Relaxed structures from a DFT study of Zn on In's site in In2O3 (Ia-3); on the In site with 6 O at a mean 2.19 Å

They can include metastable forms, forms that only their symmetry keeps from distorting, and reference structures, such as a clean host or a free molecule. Many lattices were held, and may come from another functional. Learned potentials proposed many of the starting structures, and made any amorphous part.

A supercell with the defect (63 In, 96 O and 1 Zn atoms, charge +1, net moment 2 μB), relaxed in HSE06:
160
Lattice="0 -10.157 -10.157 0 -10.157 10.157 -10.157 0 10.157" pbc="T T T"
In -2.185 -10.148 -7.635
O -0.956 -11.555 -6.422
O -1.436 -8.806 -6.049
In -2.543 -12.26 -5.105
In -0.042 -10.116 -5.065
O -1.628 -14.008 -4.224
O -3.629 -8.827 -4.097
O -4.076 -11.56 -3.734
O -0.97 -6.494 -3.742
O -1.227 -11.272 -3.635
Zn 0.001 -12.696 -2.675
In -2.23 -15.313 -2.465
In -2.848 -10.184 -2.535
In -2.196 -5.075 -2.54
In -5.076 -12.693 -2.193
In -0.006 -7.599 -2.193
O -3.752 -14.278 -1.412
O -1.001 -13.839 -1.425
O -6.417 -11.127 -1.416
O -1.336 -9.194 -1.445
O -4.099 -8.746 -1.341
O -0.973 -3.657 -1.346
O -3.657 -11.507 -0.975
O -1.426 -6.425 -0.972
O -1.407 -16.604 -0.945
In -5.089 -15.232 0.01
In -2.537 -13.048 -0.019
In -7.617 -12.35 0.002
In -5.079 -10.155 0.006
In -0.008 -10.167 -0.021
In -2.545 -7.965 -0.002
In -5.077 -5.08 0.003
In -0.005 -5.075 -0.005
In -2.538 -2.886 0.002
O -1.417 -11.509 0.948
O -3.66 -16.581 0.97
O -6.501 -8.812 0.977
O -3.655 -6.425 0.977
O -1.418 -1.346 0.973
O -0.961 -18.893 1.346
O -4.104 -13.813 1.345
O -0.977 -8.746 1.331
O -1.341 -14.267 1.39
O -6.055 -11.574 1.366
O -8.815 -11.126 1.423
O -3.738 -9.192 1.425
O -6.418 -6.045 1.425
O -1.341 -4.11 1.423
O -4.101 -3.662 1.366
In 0 -12.696 2.182
In -5.078 -7.618 2.201
In 0 -2.54 2.191
In -2.882 -15.235 2.531
In -2.201 -10.166 2.532
In -7.287 -10.148 2.543
In -2.869 -5.088 2.544
In -5.077 -12.701 2.882
In -10.153 -7.603 2.875
In -0.002 -7.633 2.875
In -5.079 -2.536 2.883
O -1.342 -16.199 3.65
O -6.417 -14.279 3.641
O -3.739 -0.958 3.64
O -4.106 -16.66 3.737
O -9.2 -13.838 3.735
O -0.983 -11.584 3.72
O -3.758 -11.134 3.659
O -8.827 -9.183 3.676
O -6.054 -8.742 3.741
O -4.102 -6.494 3.741
O -1.329 -6.054 3.675
O -6.398 -4.102 3.659
O -3.667 -13.898 4.112
O -1.423 -8.82 4.102
O -8.733 -6.416 4.101
O -6.56 -11.498 4.15
O -3.596 -3.739 4.151
In -5.078 -20.296 5.082
In -2.542 -17.421 5.081
In -10.113 -15.277 5.091
In -5.077 -15.255 5.082
In -7.613 -13.134 5.052
In -2.545 -12.356 5.078
In -5.086 -10.159 5.088
In -0.002 -10.167 5.07
In -7.62 -7.952 5.079
In -2.537 -7.284 5.078
In -5.069 -5.078 5.089
In -7.61 -2.88 5.078
O -8.526 -11.384 5.934
O -1.42 -13.893 6.045
O -6.497 -6.415 6.05
O -6.525 -16.566 6.059
O -3.658 -8.821 6.05
O -6.079 -13.833 6.423
O -4.12 -11.588 6.423
O -9.192 -8.748 6.44
O -0.964 -6.489 6.439
O -6.035 -3.648 6.422
O -6.413 -19.338 6.507
O -3.742 -16.212 6.507
O -8.927 -14.122 6.521
O -1.349 -11.132 6.491
O -6.424 -9.169 6.508
O -3.731 -6.067 6.507
O -8.807 -4.105 6.491
In -5.077 -17.775 7.291
In 0.001 -12.696 7.27
In -5.078 -7.618 7.28
In -7.308 -15.209 7.621
In -2.883 -10.164 7.619
In -7.272 -5.073 7.618
In -7.925 -10.077 7.693
In -10.149 -17.793 7.964
In -5.079 -12.699 7.964
O -8.82 -16.199 8.712
O -3.738 -14.266 8.741
O -9.154 -11.552 8.732
O -6.403 -11.115 8.746
O -1.341 -9.195 8.737
O -8.814 -6.04 8.737
O -6.057 -16.647 8.816
O -4.103 -8.737 8.815
O -6.053 -6.498 8.815
O -9.183 -1.422 8.811
O -8.73 -18.968 9.185
O -6.499 -13.885 9.182
O -3.652 -11.505 9.188
O -8.749 -8.787 9.213
O -6.503 -3.731 9.189
In -10.147 -15.225 10.135
In -7.616 -12.344 10.139
In -7.612 -17.427 10.155
In -5.065 -10.16 10.168
In -2.541 -7.974 10.165
In -7.614 -7.261 10.165
In -10.152 -0.003 10.154
O -8.738 -13.884 11.105
O -6.495 -8.812 11.127
O -8.737 -3.733 11.13
O -9.179 -16.646 11.488
O -6.051 -11.58 11.502
O -8.814 -11.126 11.548
O -9.194 -6.5 11.502
O -3.731 -9.186 11.581
O -6.424 -6.049 11.581
In -5.078 -7.618 12.352
In -7.954 -15.226 12.688
In -7.273 -10.158 12.688
In -7.971 -5.088 12.678
O -8.814 -9.193 13.807
O -9.173 -13.809 13.877
O -6.049 -8.733 13.894
O -6.489 -11.495 14.27
O -8.72 -6.43 14.265
In -10.154 -15.228 15.229
In -7.613 -7.972 15.239
O -8.735 -11.5 16.202
O -9.185 -8.742 16.573
In -7.959 -10.161 17.773
